Relaxed surfaces of Ta4Se9 (R3m)

Miller indices refer to the conventional cell with roughly a = 6.9 Å, c = 24.9 Å. A slab's termination, or an adsorbate's site, needn't be the most stable one. Unless it was free, the lattice is the bulk crystal's, which may come from another functional.

A (0001) slab (18 Se and 8 Ta atoms, net moment 0.8 μB), relaxed in r2SCAN+rVV10 with the first 9 atoms held:
26
Lattice="6.9316 0 0 -3.4658 6.003 0 0 0 28.4582" pbc="T T F"
Se 0 0 12.86
Se 1.763 1.018 15.598
Se 5.169 1.018 15.598
Se 3.466 3.967 15.598
Se 0 4.002 15.774
Ta 0 1.838 17.272
Ta 3.466 2.001 17.312
Ta -1.874 5.084 17.272
Ta 1.874 5.084 17.272
Se -1.705 3.018 7.436
Se 1.705 3.018 7.436
Se 0 5.97 7.436
Se 0 0 7.629
Ta 1.873 1.081 9.116
Ta 5.058 1.081 9.116
Ta 3.466 3.84 9.116
Ta 0 4.002 9.148
Se 0 0 10.597
Se -1.721 3.009 10.827
Se 1.721 3.009 10.827
Se 0 5.989 10.827
Se 0 4.002 18.766
Se 1.743 1.006 18.989
Se 5.189 1.006 18.989
Se 3.466 3.99 18.989
Se 0 4.002 21.016
